La2Rh3Hg (R-3m)

La2Rh3Hg was derived from La2Rh3Zn (R-3m; itself a constructed crystal) by replacing Zn by Hg.

How was it computed?
Our DFT code relaxed the cell in r2SCAN, with our DFT code's soft PAW datasets, plane waves to 500 eV, Gaussian smearing of 0.1 eV. That geometry also served for all-electron LDA (VWN)+SOC (FLEUR). A copy was also relaxed with the hybrid HSE06 (our DFT code) and PBEsol (our DFT code).

Computing times, on virtual CPUs of a shared Intel Xeon server
Method | k-points | One run
r2SCAN (our DFT code) | 8×8×8 | 64 s on 1 CPU
PBEsol (our DFT code) | 8×8×8 | 56 s on 1 CPU
LDA (VWN)+SOC (FLEUR) | 8×8×8 | not given
r2SCAN+D3(BJ)-ATM (our DFT code) | 8×8×8 | 57 s on 1 CPU
HSE06 (our DFT code) | 7×7×7 | 94 s on 6 CPUs
PBEsol+DMFT (w2dynamics) | 8×8×8 | not given
One run is the wall time to compute the 6-atom cell from scratch, at fixed geometry with those k-points, plus any analysis of its bands, orbitals and charges, which differs between methods. DMFT's k-points and times are for primitive cells, which can have fewer atoms, and one run covers its bands and all the iterations of its loop.

HSE06 tends to make a metal's bands too wide and its moments too large, so a GGA is often nearer to measurement. The density of states is a broadened average over interpolated bands, and can be 20% or more from the value at the Fermi level itself.

Where are the atoms?
The crystal is trigonal (R-3m). Its primitive cell in POSCAR format:
La2Rh3Hg
1.0
2.8469 1.6437 4.3043
-2.8469 1.6437 4.3043
0 -3.2874 4.3043
Hg Rh La
1 3 2
Direct
0 0 0
0 0 0.5
0.5 0 0
0 0.5 0
0.3718 0.3718 0.3718
0.6282 0.6282 0.6282

What does the calculation predict?
Property | r2SCAN | HSE06 | PBEsol | LDA (VWN)+SOC
Formation energy (eV/atom) | −0.612 | −0.702 | −0.572 | n/a
Volume per atom (Å³) | 20.14 | 20.10 | 19.49 | n/a
Bulk modulus (GPa) | 121 | 113 | 131 | n/a
Density of states at E_F (states/eV per atom) | 0.64 | 0.51 | 0.70 | 0.71
Shear modulus (GPa) | 36 | 36 | 41 | n/a
Debye temperature from elasticity (K) | 223 | 223 | 238 | n/a
Highest phonon at Γ (cm⁻¹) | n/a | 239 | 241 | n/a

It has no band gap in r2SCAN. It has none in HSE06 either. Dynamical mean-field theory (PBEsol+DMFT in w2dynamics; U = 4.5 eV and J = 0.67 eV on Rh d; no 4f states) describes the paramagnet at 600 K. Such results depend on U and J. The paramagnet is a Fermi liquid. It has a mass enhancement of 1.1 and no large unscreened d moment.

What is known of its stability?
At 0 K, PBEsol finds no imaginary vibration at the zone centre.